Relaxed structures from a DFT study of these cases:
- P in place of one Pt atom 1.0 Å below the Si-terminated PtSi(011) surface; axes b < a < c
- P in place of one Pt atom 4.0 Å below the Si-terminated PtSi(011) surface; axes b < a < c

They can include metastable forms, forms that only their symmetry keeps from distorting, and reference structures, such as a clean host or a free molecule. Many lattices were held, and may come from another functional. Learned potentials proposed many of the starting structures, and made any amorphous part.

A slab (1 P, 31 Pt and 32 Si atoms), relaxed in rev-vdW-DF2 with the first 20 atoms held:
64
Lattice="8.9815 0 0 -1.863 8.7861 0 0 0 24.9" pbc="T T F"
Si 0.197 2.176 5.5
Si 5.962 3.749 5.5
Si 3.756 6.569 5.5
Si 0.54 8.143 5.5
Pt 2.426 1.629 6.359
Pt 6.959 1.682 6.359
Pt 5.985 6.022 6.359
Pt 1.537 6.075 6.359
Pt -0.69 4.241 6.709
Pt 3.758 4.189 6.709
Pt -1.664 8.582 6.709
Pt 2.869 8.634 6.709
Si 4.755 2.121 7.567
Si 1.539 3.695 7.567
Si -0.667 6.514 7.567
Si 5.098 8.088 7.567
Si 1.659 0.991 8.597
Si 7.425 2.565 8.597
Si 5.218 5.384 8.597
Si 2.002 6.958 8.597
Pt 3.857 0.474 9.538
Pt 8.385 0.521 9.484
Pt 2.987 4.918 9.534
Pt 7.413 4.862 9.53
Pt -0.225 7.422 9.735
Pt 5.213 3.033 9.814
Pt 0.73 3.081 9.803
Pt 4.29 7.479 9.823
Si 0.756 5.363 10.636
Si 6.177 0.954 10.702
Si 2.978 2.564 10.662
Si 6.528 6.948 10.662
Si -0.141 1.447 11.696
Si 6.594 4.242 11.739
Si 3.433 5.859 11.756
Si 1.25 8.662 11.759
Pt -0.989 8.128 12.436
Pt -0.155 3.741 12.552
Pt 4.398 3.758 12.614
Pt 3.442 8.149 12.674
Pt 1.224 6.305 12.811
Pt 2.127 1.947 12.883
Pt 5.71 6.332 12.892
Pt 6.701 1.869 12.958
Si 4.415 1.457 13.737
Si 2.095 4.2 13.727
Si -0.999 5.848 13.694
Si 5.839 8.592 13.866
Si 1.07 0.383 14.742
Si 7.883 3.205 14.869
Si 4.718 4.81 14.911
Si 2.554 7.645 15.058
Pt 5.625 2.614 15.626
Pt 0.255 7.021 15.573
Pt 3.267 0.902 15.691
Pt 4.843 7.241 15.679
Pt 1.005 2.599 15.83
Pt 2.451 5.226 15.803
Pt 6.982 5.295 15.799
Si 6.772 0.733 16.5
Si 7.077 7.734 16.505
Si 3.438 3.14 16.671
Si 0.189 4.803 16.822
P -0.109 1.065 17.389

A slab (1 P, 31 Pt and 32 Si atoms), relaxed in rev-vdW-DF2 with the first 20 atoms held:
64
Lattice="8.9815 0 0 -1.863 8.7861 0 0 0 24.9" pbc="T T F"
Si 0.197 2.176 5.5
Si 5.962 3.749 5.5
Si 3.756 6.569 5.5
Si 0.54 8.143 5.5
Pt 2.426 1.629 6.359
Pt 6.959 1.682 6.359
Pt 5.985 6.022 6.359
Pt 1.537 6.075 6.359
Pt -0.69 4.241 6.709
Pt 3.758 4.189 6.709
Pt -1.664 8.582 6.709
Pt 2.869 8.634 6.709
Si 4.755 2.121 7.567
Si 1.539 3.695 7.567
Si -0.667 6.514 7.567
Si 5.098 8.088 7.567
Si 1.659 0.991 8.597
Si 7.425 2.565 8.597
Si 5.218 5.384 8.597
Si 2.002 6.958 8.597
Pt 3.858 0.471 9.49
Pt 8.396 0.525 9.534
Pt 2.984 4.905 9.52
Pt 7.418 4.868 9.498
Pt 5.217 3.031 9.814
Pt 0.727 3.064 9.762
Pt -0.231 7.434 9.824
Pt 4.287 7.486 9.787
Si 2.981 2.552 10.604
Si 0.743 5.334 10.606
Si 6.178 0.957 10.729
Si 6.525 6.97 10.651
Si 6.602 4.23 11.725
Si 3.441 5.827 11.732
Si 1.19 8.644 11.724
Si -0.157 1.405 11.769
Pt -0.154 3.739 12.521
Pt 4.423 3.726 12.613
Pt 3.394 8.125 12.598
Pt -1.013 8.155 12.695
Pt 2.146 1.928 12.751
Pt 1.198 6.265 12.778
Pt 5.697 6.333 12.81
Pt 6.692 1.843 13.023
Si 2.115 4.168 13.673
Si -1.037 5.823 13.701
Si 4.394 1.463 13.771
Si 5.736 8.553 13.912
Si 2.449 7.495 14.821
Si 7.925 3.073 14.89
Si 4.759 4.586 14.913
Si 1.027 0.321 15.076
Pt 1.212 2.669 15.501
Pt 0.274 6.969 15.502
Pt 4.646 6.986 15.555
Pt 6.982 5.196 15.738
Pt 3.404 0.827 15.846
Pt 5.735 2.517 15.774
Pt 2.531 5.125 15.793
Si 6.354 8.34 16.428
Si 0.229 4.745 16.617
Si 5.505 0.059 16.814
Si 3.475 3.068 16.802
P 7.153 1.33 17.548

A slab (1 P, 31 Pt and 32 Si atoms), relaxed in rev-vdW-DF2 with the first 20 atoms held:
64
Lattice="8.9815 0 0 -1.863 8.7861 0 0 0 24.9" pbc="T T F"
Si 0.197 2.176 5.5
Si 5.962 3.749 5.5
Si 3.756 6.569 5.5
Si 0.54 8.143 5.5
Pt 2.426 1.629 6.359
Pt 6.959 1.682 6.359
Pt 5.985 6.022 6.359
Pt 1.537 6.075 6.359
Pt -0.69 4.241 6.709
Pt 3.758 4.189 6.709
Pt -1.664 8.582 6.709
Pt 2.869 8.634 6.709
Si 4.755 2.121 7.567
Si 1.539 3.695 7.567
Si -0.667 6.514 7.567
Si 5.098 8.088 7.567
Si 1.659 0.991 8.597
Si 7.425 2.565 8.597
Si 5.218 5.384 8.597
Si 2.002 6.958 8.597
Pt 3.872 0.464 9.495
Pt 8.385 0.522 9.505
Pt 2.964 4.909 9.482
Pt 7.429 4.861 9.538
Pt 0.72 3.075 9.821
Pt 5.187 3.061 9.791
Pt -0.216 7.441 9.8
Pt 4.299 7.444 9.852
Si 2.976 2.568 10.631
Si 0.776 5.357 10.646
Si 6.547 6.954 10.574
Si 6.157 0.96 10.66
Si -0.161 1.406 11.749
Si 6.65 4.101 11.722
Si 3.446 5.871 11.718
Si 1.179 8.668 11.709
Pt 3.377 8.179 12.611
Pt -0.111 3.662 12.677
Pt 4.439 3.896 12.689
Pt -0.996 8.24 12.669
Pt 2.207 1.962 12.822
Pt 1.244 6.293 12.817
P 6.295 6.399 12.776
Pt 6.646 1.876 12.851
Si 4.402 1.481 13.742
Si 2.155 4.196 13.762
Si 5.507 8.296 13.821
Si -0.843 5.725 13.869
Si 1.221 0.298 14.945
Si 2.608 7.513 14.929
Si 8.001 3.087 14.973
Si 4.788 4.696 15.007
Pt 5.721 2.542 15.641
Pt 1.307 2.628 15.623
Pt 0.32 6.955 15.649
Pt 3.475 0.814 15.83
Pt 7.935 0.758 15.794
Pt 4.837 6.996 15.844
Pt 2.538 5.209 15.882
Pt 7.035 5.174 15.898
Si 5.678 0.311 16.825
Si 3.513 3.1 16.813
Si 0.321 4.662 16.842
Si 7.115 7.493 16.819

A slab (1 P, 31 Pt and 32 Si atoms), relaxed in rev-vdW-DF2 with the first 20 atoms held:
64
Lattice="8.9815 0 0 -1.863 8.7861 0 0 0 24.9" pbc="T T F"
Si 0.197 2.176 5.5
Si 5.962 3.749 5.5
Si 3.756 6.569 5.5
Si 0.54 8.143 5.5
Pt 2.426 1.629 6.359
Pt 6.959 1.682 6.359
Pt 5.985 6.022 6.359
Pt 1.537 6.075 6.359
Pt -0.69 4.241 6.709
Pt 3.758 4.189 6.709
Pt -1.664 8.582 6.709
Pt 2.869 8.634 6.709
Si 4.755 2.121 7.567
Si 1.539 3.695 7.567
Si -0.667 6.514 7.567
Si 5.098 8.088 7.567
Si 1.659 0.991 8.597
Si 7.425 2.565 8.597
Si 5.218 5.384 8.597
Si 2.002 6.958 8.597
Pt 3.866 0.454 9.496
Pt 8.378 0.536 9.511
Pt 2.968 4.913 9.488
Pt 7.443 4.864 9.477
Pt 0.733 3.073 9.811
Pt 5.191 3.066 9.807
Pt -0.241 7.434 9.816
Pt 4.315 7.451 9.855
Si 2.982 2.562 10.623
Si 0.759 5.349 10.639
Si 6.156 0.961 10.679
Si 6.54 6.93 10.664
Si 6.738 4.028 11.637
Si 3.377 5.91 11.697
Si 1.164 8.667 11.719
Si -0.15 1.399 11.76
Pt 3.392 8.191 12.616
Pt -0.059 3.657 12.676
Pt -1.064 8.194 12.657
Pt 2.247 1.967 12.809
Pt 4.497 4.051 12.757
P 6.073 6.056 12.758
Pt 1.198 6.308 12.805
Pt 6.652 1.916 12.866
Si 4.42 1.504 13.733
Si 2.182 4.224 13.757
Si -0.92 5.754 13.824
Si 5.57 8.208 13.76
Si 1.198 0.308 14.905
Si 2.598 7.531 14.928
Si 7.983 3.11 14.958
Si 4.766 4.716 15.134
Pt 1.294 2.644 15.574
Pt 5.705 2.558 15.63
Pt 0.297 6.978 15.626
Pt 3.454 0.827 15.807
Pt 7.916 0.78 15.751
Pt 2.508 5.239 15.891
Pt 7.045 5.198 15.913
Pt 4.837 7.027 15.851
Si 5.665 0.34 16.807
Si 3.455 3.089 16.838
Si 0.314 4.667 16.832
Si 7.109 7.532 16.799
